Relaxed structures from a DFT study of BCl3 adsorbed on hydroxylated wurtzite ZnO(10-10), with 3.0 terminal OH, 3.0 bridging OH and 3.0 H2O per nm²

They can include metastable forms and reference structures, such as a clean host or a free molecule. Learned potentials proposed many of the starting structures, and made any amorphous part.

A slab (BCl3H32O80Zn64), relaxed in r2SCAN+rVV10 with the first 88 atoms held:
180
Lattice="12.9027 0 0 0 10.3924 0 0 0 35" pbc="T T F"
H 1.854 4.167 5.003
H 8.318 4.17 5.008
H 1.847 9.373 5
H 8.319 9.37 5.009
H 6.069 4.037 5.57
H 12.515 4.037 5.569
H 6.075 9.238 5.571
H 12.517 9.236 5.568
O 1.286 4.003 5.761
O 5.088 4.026 5.765
O 7.744 4.007 5.762
O 11.533 4.026 5.764
O 1.282 9.206 5.76
O 5.092 9.226 5.764
O 7.747 9.205 5.763
O 11.533 9.224 5.76
H 4.942 3.122 6.176
H 11.389 3.121 6.174
H 4.946 8.321 6.171
H 11.388 8.32 6.169
H 1.544 2.453 6.562
H 7.999 2.456 6.565
H 1.546 7.647 6.561
H 8.002 7.651 6.565
O 4.84 1.925 7.349
O 11.291 1.925 7.347
Zn 1.596 5.087 7.326
Zn 8.048 5.091 7.327
O 4.841 7.121 7.347
O 11.292 7.121 7.347
Zn 1.595 10.286 7.326
Zn 8.048 10.287 7.33
Zn 4.858 0.016 7.388
Zn 11.307 0.016 7.384
O 1.598 1.899 7.387
O 8.049 1.902 7.389
Zn 4.857 5.213 7.388
Zn 11.308 5.212 7.388
O 1.599 7.095 7.386
O 8.051 7.097 7.39
Zn 3.285 2.573 8.286
Zn 6.37 2.577 8.334
Zn 9.738 2.574 8.288
Zn 12.822 2.575 8.333
O 3.223 4.545 8.29
O 9.675 4.546 8.292
Zn 3.287 7.769 8.285
Zn 6.372 7.772 8.333
Zn 9.739 7.77 8.288
Zn 12.823 7.772 8.332
O 3.223 9.742 8.289
O 9.676 9.742 8.292
O 0.008 4.541 8.365
O 6.46 4.542 8.366
O 0.007 9.737 8.365
O 6.46 9.737 8.367
O 3.217 1.942 10.145
O 9.669 1.943 10.146
O 3.217 7.139 10.144
O 9.669 7.139 10.147
O 0 1.941 10.18
O 6.451 1.942 10.181
Zn 0.002 5.164 10.217
Zn 3.221 5.161 10.169
Zn 6.453 5.164 10.218
Zn 9.673 5.161 10.171
O 0 7.138 10.18
O 6.451 7.138 10.181
Zn 0.001 10.359 10.217
Zn 3.221 10.357 10.169
Zn 6.452 10.36 10.218
Zn 9.673 10.357 10.171
Zn 1.617 2.58 11.08
Zn 4.825 2.575 11.082
Zn 8.068 2.58 11.08
Zn 11.278 2.576 11.082
O 1.624 4.546 11.136
O 4.824 4.545 11.131
O 8.075 4.546 11.136
O 11.277 4.545 11.132
Zn 1.617 7.777 11.079
Zn 4.826 7.771 11.081
Zn 8.068 7.777 11.08
Zn 11.279 7.772 11.082
O 1.623 9.742 11.136
O 4.824 9.74 11.131
O 8.075 9.743 11.136
O 11.276 9.74 11.132
O 1.607 1.96 12.949
O 11.279 1.955 12.949
O 1.599 7.166 12.95
O 8.051 7.159 12.95
O 4.849 1.966 12.967
O 8.034 1.959 12.958
Zn 1.6 5.197 12.981
Zn 4.848 5.18 12.987
Zn 8.064 5.188 12.989
Zn 11.282 5.184 12.985
O 4.845 7.158 12.959
O 11.289 7.156 12.955
Zn 1.616 10.386 12.985
Zn 4.845 10.39 12.98
Zn 8.062 10.385 12.99
Zn 11.286 10.376 12.986
Zn 3.22 2.592 13.879
Zn 9.658 2.577 13.889
Zn 12.892 2.583 13.885
O 0 4.559 13.914
O 3.214 4.561 13.883
O 6.46 4.554 13.926
O 9.67 4.551 13.902
Zn 3.216 7.785 13.865
Zn 6.458 7.77 13.913
Zn 9.668 7.777 13.89
Zn 12.894 7.773 13.913
O 0.01 9.748 13.907
O 3.236 9.761 13.927
O 6.444 9.754 13.945
O 9.669 9.75 13.908
Zn 6.452 2.579 13.955
Zn 3.223 0.044 15.745
O 3.199 1.979 15.737
O 9.642 1.96 15.728
O 12.885 1.951 15.744
Zn 3.271 5.195 15.725
O 9.655 7.135 15.725
O 3.19 7.172 15.715
Zn 6.482 0.023 15.774
Zn 9.762 0.002 15.763
Zn 6.419 5.164 15.794
Zn 9.743 5.17 15.758
Zn 12.818 5.187 15.774
O 6.469 7.156 15.789
O 12.895 7.155 15.785
Zn 12.828 10.376 15.762
O 6.432 1.966 15.852
Zn 1.57 2.537 16.729
Zn 11.264 2.615 16.693
O 1.607 4.526 16.681
O 8.08 4.488 16.711
O 11.286 4.523 16.721
O 4.818 4.586 16.673
Zn 4.821 7.659 16.68
Zn 11.257 7.808 16.706
O 1.619 9.702 16.697
O 4.832 9.663 16.696
O 8.077 9.686 16.695
O 11.299 9.711 16.708
Zn 4.804 2.68 16.753
Zn 1.598 7.696 16.775
Zn 8.089 7.697 16.797
Zn 8.073 2.49 16.876
H 1.661 5.076 17.511
H 8.12 5.05 17.535
H 1.602 10.266 17.521
H 8.2 10.27 17.514
H 4.911 9.99 17.618
H 11.328 0.542 17.921
H 11.186 5.719 17.92
H 4.728 5.704 17.986
O 8.609 1.275 18.27
O 1.738 1.398 18.281
O 11.172 1.443 18.316
O 1.931 6.604 18.319
O 8.381 6.582 18.328
O 11.036 6.624 18.319
O 4.209 1.695 18.362
O 4.57 6.619 18.356
H 10.175 1.408 18.499
H 3.187 1.559 18.477
H 3.584 6.631 18.544
H 10.055 6.628 18.524
H 8.05 1.356 19.052
H 1.224 1.598 19.069
H 7.833 6.739 19.103
H 1.388 6.758 19.097
Cl 6.279 3.052 19.415
B 4.984 1.657 19.552
Cl 5.918 10.363 19.583
Cl 3.987 1.838 21.066

A slab (BCl3H32O80Zn64), relaxed in r2SCAN+rVV10 with the first 88 atoms held:
180
Lattice="12.9027 0 0 0 10.3924 0 0 0 35" pbc="T T F"
H 1.854 4.167 5.003
H 8.318 4.17 5.008
H 1.847 9.373 5
H 8.319 9.37 5.009
H 6.069 4.037 5.57
H 12.515 4.037 5.569
H 6.075 9.238 5.571
H 12.517 9.236 5.568
O 1.286 4.003 5.761
O 5.088 4.026 5.765
O 7.744 4.007 5.762
O 11.533 4.026 5.764
O 1.282 9.206 5.76
O 5.092 9.226 5.764
O 7.747 9.205 5.763
O 11.533 9.224 5.76
H 4.942 3.122 6.176
H 11.389 3.121 6.174
H 4.946 8.321 6.171
H 11.388 8.32 6.169
H 1.544 2.453 6.562
H 7.999 2.456 6.565
H 1.546 7.647 6.561
H 8.002 7.651 6.565
O 4.84 1.925 7.349
O 11.291 1.925 7.347
Zn 1.596 5.087 7.326
Zn 8.048 5.091 7.327
O 4.841 7.121 7.347
O 11.292 7.121 7.347
Zn 1.595 10.286 7.326
Zn 8.048 10.287 7.33
Zn 4.858 0.016 7.388
Zn 11.307 0.016 7.384
O 1.598 1.899 7.387
O 8.049 1.902 7.389
Zn 4.857 5.213 7.388
Zn 11.308 5.212 7.388
O 1.599 7.095 7.386
O 8.051 7.097 7.39
Zn 3.285 2.573 8.286
Zn 6.37 2.577 8.334
Zn 9.738 2.574 8.288
Zn 12.822 2.575 8.333
O 3.223 4.545 8.29
O 9.675 4.546 8.292
Zn 3.287 7.769 8.285
Zn 6.372 7.772 8.333
Zn 9.739 7.77 8.288
Zn 12.823 7.772 8.332
O 3.223 9.742 8.289
O 9.676 9.742 8.292
O 0.008 4.541 8.365
O 6.46 4.542 8.366
O 0.007 9.737 8.365
O 6.46 9.737 8.367
O 3.217 1.942 10.145
O 9.669 1.943 10.146
O 3.217 7.139 10.144
O 9.669 7.139 10.147
O 0 1.941 10.18
O 6.451 1.942 10.181
Zn 0.002 5.164 10.217
Zn 3.221 5.161 10.169
Zn 6.453 5.164 10.218
Zn 9.673 5.161 10.171
O 0 7.138 10.18
O 6.451 7.138 10.181
Zn 0.001 10.359 10.217
Zn 3.221 10.357 10.169
Zn 6.452 10.36 10.218
Zn 9.673 10.357 10.171
Zn 1.617 2.58 11.08
Zn 4.825 2.575 11.082
Zn 8.068 2.58 11.08
Zn 11.278 2.576 11.082
O 1.624 4.546 11.136
O 4.824 4.545 11.131
O 8.075 4.546 11.136
O 11.277 4.545 11.132
Zn 1.617 7.777 11.079
Zn 4.826 7.771 11.081
Zn 8.068 7.777 11.08
Zn 11.279 7.772 11.082
O 1.623 9.742 11.136
O 4.824 9.74 11.131
O 8.075 9.743 11.136
O 11.276 9.74 11.132
O 1.608 1.96 12.949
O 11.28 1.955 12.949
O 1.6 7.166 12.95
O 8.052 7.16 12.95
O 4.851 1.966 12.967
O 8.035 1.959 12.958
Zn 1.601 5.198 12.981
Zn 4.85 5.181 12.986
Zn 8.065 5.189 12.988
Zn 11.283 5.185 12.984
O 4.846 7.159 12.959
O 11.29 7.157 12.955
Zn 1.617 10.387 12.985
Zn 4.846 10.391 12.98
Zn 8.063 10.385 12.99
Zn 11.287 10.377 12.986
Zn 3.221 2.593 13.878
Zn 9.659 2.578 13.889
Zn 12.893 2.584 13.885
O 0.001 4.56 13.914
O 3.215 4.562 13.882
O 6.461 4.554 13.926
O 9.671 4.551 13.901
Zn 3.217 7.786 13.864
Zn 6.459 7.771 13.913
Zn 9.669 7.778 13.889
Zn 12.895 7.774 13.913
O 0.011 9.749 13.907
O 3.237 9.762 13.926
O 6.445 9.754 13.945
O 9.67 9.751 13.908
Zn 6.453 2.579 13.954
Zn 3.226 0.045 15.744
O 3.201 1.98 15.736
O 9.645 1.961 15.728
O 12.889 1.952 15.744
Zn 3.272 5.196 15.723
O 9.657 7.135 15.724
O 3.192 7.174 15.715
Zn 6.484 0.024 15.774
Zn 9.765 0.003 15.763
Zn 6.421 5.165 15.794
Zn 9.745 5.17 15.758
Zn 12.819 5.188 15.774
O 6.471 7.157 15.789
O 12.897 7.156 15.784
Zn 12.831 10.377 15.762
O 6.436 1.967 15.851
Zn 1.573 2.539 16.728
Zn 11.266 2.615 16.693
O 1.609 4.528 16.681
O 8.083 4.489 16.71
O 11.289 4.523 16.721
O 4.819 4.587 16.672
Zn 4.823 7.661 16.68
Zn 11.259 7.808 16.704
O 1.621 9.704 16.697
O 4.834 9.665 16.696
O 8.08 9.686 16.694
O 11.302 9.712 16.707
Zn 4.807 2.682 16.751
Zn 1.6 7.698 16.774
Zn 8.091 7.697 16.797
Zn 8.075 2.491 16.878
H 1.664 5.078 17.51
H 8.123 5.052 17.533
H 1.606 10.268 17.52
H 8.205 10.271 17.512
H 4.91 9.996 17.617
H 11.333 0.542 17.92
H 11.189 5.72 17.918
H 4.729 5.705 17.985
O 8.615 1.274 18.269
O 1.746 1.4 18.281
O 11.178 1.443 18.315
O 1.934 6.606 18.318
O 8.384 6.582 18.327
O 11.039 6.625 18.318
O 4.216 1.685 18.356
O 4.572 6.621 18.355
H 10.181 1.407 18.499
H 3.192 1.555 18.474
H 3.585 6.633 18.542
H 10.059 6.628 18.523
H 8.055 1.35 19.051
H 1.235 1.6 19.071
H 7.836 6.737 19.101
H 1.391 6.761 19.096
Cl 6.282 3.059 19.397
B 4.991 1.659 19.545
Cl 5.932 10.371 19.59
Cl 3.996 1.85 21.06

A slab (BCl3H32O80Zn64), relaxed in r2SCAN+rVV10 with the first 88 atoms held:
180
Lattice="12.9027 0 0 0 10.3924 0 0 0 35" pbc="T T F"
H 1.854 4.167 5.003
H 8.318 4.17 5.008
H 1.847 9.373 5
H 8.319 9.37 5.009
H 6.069 4.037 5.57
H 12.515 4.037 5.569
H 6.075 9.238 5.571
H 12.517 9.236 5.568
O 1.286 4.003 5.761
O 5.088 4.026 5.765
O 7.744 4.007 5.762
O 11.533 4.026 5.764
O 1.282 9.206 5.76
O 5.092 9.226 5.764
O 7.747 9.205 5.763
O 11.533 9.224 5.76
H 4.942 3.122 6.176
H 11.389 3.121 6.174
H 4.946 8.321 6.171
H 11.388 8.32 6.169
H 1.544 2.453 6.562
H 7.999 2.456 6.565
H 1.546 7.647 6.561
H 8.002 7.651 6.565
O 4.84 1.925 7.349
O 11.291 1.925 7.347
Zn 1.596 5.087 7.326
Zn 8.048 5.091 7.327
O 4.841 7.121 7.347
O 11.292 7.121 7.347
Zn 1.595 10.286 7.326
Zn 8.048 10.287 7.33
Zn 4.858 0.016 7.388
Zn 11.307 0.016 7.384
O 1.598 1.899 7.387
O 8.049 1.902 7.389
Zn 4.857 5.213 7.388
Zn 11.308 5.212 7.388
O 1.599 7.095 7.386
O 8.051 7.097 7.39
Zn 3.285 2.573 8.286
Zn 6.37 2.577 8.334
Zn 9.738 2.574 8.288
Zn 12.822 2.575 8.333
O 3.223 4.545 8.29
O 9.675 4.546 8.292
Zn 3.287 7.769 8.285
Zn 6.372 7.772 8.333
Zn 9.739 7.77 8.288
Zn 12.823 7.772 8.332
O 3.223 9.742 8.289
O 9.676 9.742 8.292
O 0.008 4.541 8.365
O 6.46 4.542 8.366
O 0.007 9.737 8.365
O 6.46 9.737 8.367
O 3.217 1.942 10.145
O 9.669 1.943 10.146
O 3.217 7.139 10.144
O 9.669 7.139 10.147
O 0 1.941 10.18
O 6.451 1.942 10.181
Zn 0.002 5.164 10.217
Zn 3.221 5.161 10.169
Zn 6.453 5.164 10.218
Zn 9.673 5.161 10.171
O 0 7.138 10.18
O 6.451 7.138 10.181
Zn 0.001 10.359 10.217
Zn 3.221 10.357 10.169
Zn 6.452 10.36 10.218
Zn 9.673 10.357 10.171
Zn 1.617 2.58 11.08
Zn 4.825 2.575 11.082
Zn 8.068 2.58 11.08
Zn 11.278 2.576 11.082
O 1.624 4.546 11.136
O 4.824 4.545 11.131
O 8.075 4.546 11.136
O 11.277 4.545 11.132
Zn 1.617 7.777 11.079
Zn 4.826 7.771 11.081
Zn 8.068 7.777 11.08
Zn 11.279 7.772 11.082
O 1.623 9.742 11.136
O 4.824 9.74 11.131
O 8.075 9.743 11.136
O 11.276 9.74 11.132
O 1.587 1.96 12.943
O 4.836 1.956 12.947
O 1.595 7.16 12.948
O 8.074 1.967 12.964
O 11.272 1.963 12.974
Zn 1.605 5.194 12.985
Zn 4.837 5.187 12.98
Zn 8.076 5.187 12.993
Zn 11.281 5.178 12.988
O 4.84 7.158 12.952
O 8.059 7.16 12.953
O 11.286 7.154 12.955
Zn 1.606 10.386 12.983
Zn 4.844 10.378 12.982
Zn 8.068 10.39 12.99
Zn 11.284 10.382 12.987
Zn 3.206 2.589 13.855
Zn 6.449 2.587 13.878
Zn 12.894 2.589 13.909
O 9.675 4.534 13.921
O 0.001 4.565 13.92
O 3.218 4.559 13.898
O 6.454 4.562 13.91
Zn 3.213 7.776 13.872
Zn 6.45 7.778 13.9
Zn 9.673 7.798 13.88
Zn 12.895 7.766 13.915
O -0.001 9.744 13.909
O 3.221 9.747 13.888
O 6.46 9.755 13.923
O 9.671 9.777 13.944
Zn 9.671 2.562 13.955
O 3.194 1.946 15.692
O 6.437 1.954 15.742
Zn 3.284 5.201 15.745
O 3.202 7.164 15.721
O 9.677 7.161 15.718
Zn 3.287 10.377 15.729
O 12.901 1.962 15.768
Zn 6.362 5.209 15.763
Zn 9.777 5.197 15.762
Zn 12.846 5.183 15.785
O 6.427 7.177 15.777
O 12.901 7.157 15.791
Zn 6.386 10.38 15.779
Zn 9.749 10.382 15.81
Zn 12.854 10.385 15.755
O 9.633 1.961 15.865
Zn 4.791 2.642 16.613
O 8.059 4.579 16.646
Zn 8.01 2.593 16.732
O 1.622 4.5 16.692
O 4.824 4.539 16.706
O 11.305 4.531 16.73
Zn 8.066 7.657 16.738
Zn 4.803 7.829 16.707
Zn 11.275 7.813 16.72
O 1.62 9.71 16.688
O 4.827 9.743 16.721
O 8.056 9.687 16.708
O 11.313 9.726 16.725
Zn 1.614 2.49 16.761
Zn 11.297 2.629 16.778
Zn 1.614 7.705 16.772
H 1.67 5.053 17.517
H 8.114 5.082 17.503
H 1.697 10.277 17.505
H 8.133 9.99 17.637
H 11.496 0.424 17.841
H 4.736 0.5 17.808
H 4.733 5.742 17.928
H 11.188 5.734 17.948
O 4.65 1.416 18.248
O 11.664 1.329 18.282
O 2.035 1.423 18.308
O 1.928 6.608 18.32
O 4.574 6.647 18.318
O 8.399 6.633 18.317
O 11.031 6.642 18.332
H 3.679 1.463 18.515
O 7.266 2.09 18.521
H 3.591 6.649 18.514
H 10.043 6.651 18.521
H 6.33 1.833 18.669
H 11.004 1.413 18.988
H 1.431 1.529 19.049
H 1.374 6.766 19.089
H 7.865 6.798 19.098
Cl 9.491 3.226 19.44
Cl 8.925 0.202 19.613
B 8.114 1.954 19.673
Cl 7.227 2.167 21.237

A slab (BCl3H32O80Zn64), relaxed in r2SCAN+rVV10 with the first 88 atoms held:
180
Lattice="12.9027 0 0 0 10.3924 0 0 0 35" pbc="T T F"
H 1.854 4.167 5.003
H 8.318 4.17 5.008
H 1.847 9.373 5
H 8.319 9.37 5.009
H 6.069 4.037 5.57
H 12.515 4.037 5.569
H 6.075 9.238 5.571
H 12.517 9.236 5.568
O 1.286 4.003 5.761
O 5.088 4.026 5.765
O 7.744 4.007 5.762
O 11.533 4.026 5.764
O 1.282 9.206 5.76
O 5.092 9.226 5.764
O 7.747 9.205 5.763
O 11.533 9.224 5.76
H 4.942 3.122 6.176
H 11.389 3.121 6.174
H 4.946 8.321 6.171
H 11.388 8.32 6.169
H 1.544 2.453 6.562
H 7.999 2.456 6.565
H 1.546 7.647 6.561
H 8.002 7.651 6.565
O 4.84 1.925 7.349
O 11.291 1.925 7.347
Zn 1.596 5.087 7.326
Zn 8.048 5.091 7.327
O 4.841 7.121 7.347
O 11.292 7.121 7.347
Zn 1.595 10.286 7.326
Zn 8.048 10.287 7.33
Zn 4.858 0.016 7.388
Zn 11.307 0.016 7.384
O 1.598 1.899 7.387
O 8.049 1.902 7.389
Zn 4.857 5.213 7.388
Zn 11.308 5.212 7.388
O 1.599 7.095 7.386
O 8.051 7.097 7.39
Zn 3.285 2.573 8.286
Zn 6.37 2.577 8.334
Zn 9.738 2.574 8.288
Zn 12.822 2.575 8.333
O 3.223 4.545 8.29
O 9.675 4.546 8.292
Zn 3.287 7.769 8.285
Zn 6.372 7.772 8.333
Zn 9.739 7.77 8.288
Zn 12.823 7.772 8.332
O 3.223 9.742 8.289
O 9.676 9.742 8.292
O 0.008 4.541 8.365
O 6.46 4.542 8.366
O 0.007 9.737 8.365
O 6.46 9.737 8.367
O 3.217 1.942 10.145
O 9.669 1.943 10.146
O 3.217 7.139 10.144
O 9.669 7.139 10.147
O 0 1.941 10.18
O 6.451 1.942 10.181
Zn 0.002 5.164 10.217
Zn 3.221 5.161 10.169
Zn 6.453 5.164 10.218
Zn 9.673 5.161 10.171
O 0 7.138 10.18
O 6.451 7.138 10.181
Zn 0.001 10.359 10.217
Zn 3.221 10.357 10.169
Zn 6.452 10.36 10.218
Zn 9.673 10.357 10.171
Zn 1.617 2.58 11.08
Zn 4.825 2.575 11.082
Zn 8.068 2.58 11.08
Zn 11.278 2.576 11.082
O 1.624 4.546 11.136
O 4.824 4.545 11.131
O 8.075 4.546 11.136
O 11.277 4.545 11.132
Zn 1.617 7.777 11.079
Zn 4.826 7.771 11.081
Zn 8.068 7.777 11.08
Zn 11.279 7.772 11.082
O 1.623 9.742 11.136
O 4.824 9.74 11.131
O 8.075 9.743 11.136
O 11.276 9.74 11.132
O 8.063 1.942 12.942
O 4.816 1.963 12.939
O 1.581 1.938 12.953
O 11.295 1.935 12.956
Zn 1.634 5.228 12.959
Zn 4.826 5.196 12.972
Zn 8.056 5.232 12.959
Zn 11.304 5.204 12.976
O 1.57 7.193 12.968
O 4.831 7.165 12.951
O 8.108 7.198 12.979
O 11.291 7.181 12.985
Zn 1.58 10.361 13.005
Zn 4.825 10.387 12.975
Zn 8.098 10.365 13.002
Zn 11.289 10.356 13.002
Zn 6.441 2.594 13.841
O 0.033 4.513 13.821
O 9.663 4.545 13.829
Zn 12.893 2.545 13.932
Zn 3.196 2.592 13.865
Zn 9.674 2.573 13.861
O 3.218 4.566 13.897
O 6.455 4.568 13.868
Zn 3.208 7.786 13.891
Zn 6.456 7.796 13.874
O 3.213 9.755 13.896
O 6.455 9.765 13.881
Zn 9.71 7.783 14.004
Zn 12.88 7.784 14.002
O 9.697 9.766 14.011
O 12.879 9.778 14.032
Zn 0.12 5.135 15.644
Zn 9.645 5.181 15.649
Zn 3.305 -0.001 15.743
O 3.2 1.96 15.701
O 6.398 1.955 15.691
O 9.662 2.007 15.74
Zn 3.325 5.216 15.743
Zn 6.361 5.238 15.707
O 3.201 7.172 15.735
O 6.458 7.197 15.733
Zn 6.347 10.386 15.732
Zn 9.717 0.044 15.845
O 0.012 7.099 15.834
Zn 12.862 0.044 15.878
O 12.846 2.03 15.871
O 9.703 7.166 15.877
O 11.339 4.733 16.482
Zn 7.977 2.547 16.641
O 8.032 4.538 16.602
Zn 4.81 2.643 16.657
Zn 11.211 2.802 16.691
O 1.677 4.484 16.692
O 4.863 4.547 16.69
Zn 4.832 7.832 16.678
O 1.637 9.722 16.697
O 4.835 9.739 16.718
O 8.021 9.742 16.667
Zn 1.642 2.492 16.797
Zn 1.605 7.694 16.838
Zn 8.057 7.723 16.808
O 11.276 10.045 16.996
Zn 11.298 6.811 17.053
H 7.958 5.103 17.433
H 1.752 5.068 17.505
H 8.049 10.202 17.533
H 1.755 10.263 17.523
H 4.842 0.572 17.896
H 4.865 5.733 17.869
O 2.135 1.431 18.312
O 4.72 1.481 18.296
O 8.189 1.689 18.332
O 2.129 6.499 18.299
O 7.888 6.499 18.29
O 4.722 6.63 18.295
B 11.318 9.758 18.34
H 3.735 1.487 18.514
H 3.729 6.607 18.482
H 9.466 2.381 18.582
O 10.386 2.882 18.552
H 10.416 5.034 18.642
O 10.368 6 18.725
Cl 12.487 8.177 18.682
H 9.392 6.231 18.765
H 7.132 6.635 18.87
H 7.491 1.838 18.976
H 1.526 1.438 19.057
H 1.65 6.647 19.119
Cl 9.725 9.285 19.146
H 10.951 2.366 19.154
Cl 12.189 0.657 19.458

A slab (BCl3H32O80Zn64), relaxed in r2SCAN+rVV10 with the first 88 atoms held:
180
Lattice="12.9027 0 0 0 10.3924 0 0 0 35" pbc="T T F"
H 1.854 4.167 5.003
H 8.318 4.17 5.008
H 1.847 9.373 5
H 8.319 9.37 5.009
H 6.069 4.037 5.57
H 12.515 4.037 5.569
H 6.075 9.238 5.571
H 12.517 9.236 5.568
O 1.286 4.003 5.761
O 5.088 4.026 5.765
O 7.744 4.007 5.762
O 11.533 4.026 5.764
O 1.282 9.206 5.76
O 5.092 9.226 5.764
O 7.747 9.205 5.763
O 11.533 9.224 5.76
H 4.942 3.122 6.176
H 11.389 3.121 6.174
H 4.946 8.321 6.171
H 11.388 8.32 6.169
H 1.544 2.453 6.562
H 7.999 2.456 6.565
H 1.546 7.647 6.561
H 8.002 7.651 6.565
O 4.84 1.925 7.349
O 11.291 1.925 7.347
Zn 1.596 5.087 7.326
Zn 8.048 5.091 7.327
O 4.841 7.121 7.347
O 11.292 7.121 7.347
Zn 1.595 10.286 7.326
Zn 8.048 10.287 7.33
Zn 4.858 0.016 7.388
Zn 11.307 0.016 7.384
O 1.598 1.899 7.387
O 8.049 1.902 7.389
Zn 4.857 5.213 7.388
Zn 11.308 5.212 7.388
O 1.599 7.095 7.386
O 8.051 7.097 7.39
Zn 3.285 2.573 8.286
Zn 6.37 2.577 8.334
Zn 9.738 2.574 8.288
Zn 12.822 2.575 8.333
O 3.223 4.545 8.29
O 9.675 4.546 8.292
Zn 3.287 7.769 8.285
Zn 6.372 7.772 8.333
Zn 9.739 7.77 8.288
Zn 12.823 7.772 8.332
O 3.223 9.742 8.289
O 9.676 9.742 8.292
O 0.008 4.541 8.365
O 6.46 4.542 8.366
O 0.007 9.737 8.365
O 6.46 9.737 8.367
O 3.217 1.942 10.145
O 9.669 1.943 10.146
O 3.217 7.139 10.144
O 9.669 7.139 10.147
O 0 1.941 10.18
O 6.451 1.942 10.181
Zn 0.002 5.164 10.217
Zn 3.221 5.161 10.169
Zn 6.453 5.164 10.218
Zn 9.673 5.161 10.171
O 0 7.138 10.18
O 6.451 7.138 10.181
Zn 0.001 10.359 10.217
Zn 3.221 10.357 10.169
Zn 6.452 10.36 10.218
Zn 9.673 10.357 10.171
Zn 1.617 2.58 11.08
Zn 4.825 2.575 11.082
Zn 8.068 2.58 11.08
Zn 11.278 2.576 11.082
O 1.624 4.546 11.136
O 4.824 4.545 11.131
O 8.075 4.546 11.136
O 11.277 4.545 11.132
Zn 1.617 7.777 11.079
Zn 4.826 7.771 11.081
Zn 8.068 7.777 11.08
Zn 11.279 7.772 11.082
O 1.623 9.742 11.136
O 4.824 9.74 11.131
O 8.075 9.743 11.136
O 11.276 9.74 11.132
O 8.055 1.957 12.946
O 1.591 7.16 12.948
O 8.052 7.167 12.95
Zn 1.6 0.003 12.978
Zn 4.847 0.002 12.977
O 1.624 1.969 12.973
O 4.836 1.968 12.967
O 11.298 1.961 12.958
Zn 1.594 5.189 12.982
Zn 4.835 5.179 12.987
Zn 8.075 5.198 12.982
Zn 11.287 5.182 12.988
O 4.837 7.158 12.959
O 11.286 7.155 12.955
Zn 8.056 10.384 12.991
Zn 11.277 10.382 12.982
Zn 0.004 2.583 13.916
Zn 3.233 2.578 13.941
Zn 6.459 2.594 13.907
Zn 9.667 2.58 13.889
O 3.204 4.544 13.881
O 6.464 4.568 13.897
O 9.673 4.554 13.908
O 12.901 4.558 13.928
Zn 3.207 7.788 13.857
Zn 6.453 7.778 13.905
Zn 9.668 7.778 13.89
Zn 12.891 7.77 13.917
O 12.901 9.748 13.904
O 3.225 9.766 13.901
O 6.44 9.758 13.946
O 9.665 9.752 13.91
Zn 3.21 0.026 15.715
O 9.66 1.96 15.731
Zn 3.241 5.198 15.713
O 9.648 7.145 15.73
O 3.173 7.176 15.707
Zn 6.462 0.042 15.78
Zn 9.743 0 15.762
O 0.022 1.963 15.789
O 3.274 1.967 15.837
O 6.46 1.977 15.769
Zn 6.424 5.187 15.759
Zn 9.745 5.178 15.764
Zn 12.825 5.17 15.794
O 12.882 7.142 15.786
O 6.468 7.177 15.783
Zn 12.8 10.391 15.752
O 4.815 4.621 16.611
Zn 11.273 2.616 16.702
O 1.609 4.491 16.708
O 8.07 4.499 16.7
O 11.28 4.524 16.737
Zn 4.811 7.659 16.672
Zn 11.255 7.812 16.705
O 1.593 9.694 16.651
O 4.823 9.664 16.659
O 8.064 9.71 16.714
O 11.283 9.72 16.718
Zn 1.631 2.494 16.826
Zn 8.061 2.494 16.826
Zn 4.88 2.701 16.793
Zn 1.589 7.695 16.77
Zn 8.079 7.713 16.797
H 1.663 5.062 17.525
H 8.106 5.056 17.525
H 1.547 10.244 17.48
H 8.163 10.299 17.529
H 4.637 9.956 17.582
H 11.239 0.53 17.918
H 4.7 5.677 17.907
H 11.177 5.728 17.928
O 8.491 1.337 18.305
O 11.103 1.433 18.326
O 1.904 6.597 18.313
O 4.558 6.583 18.324
O 8.373 6.601 18.331
O 11.025 6.635 18.326
O 1.664 1.312 18.361
H 10.117 1.431 18.532
H 3.578 6.605 18.526
H 10.044 6.641 18.527
H 2.84 0.498 18.901
Cl 5.486 2.37 18.907
H 0.978 1.472 19.017
H 7.845 1.462 19.011
O 3.61 10.214 18.984
H 1.352 6.756 19.084
H 7.805 6.751 19.092
Cl 5.897 9.333 20.044
B 4.363 10.231 20.087
Cl 3.84 0.565 21.596
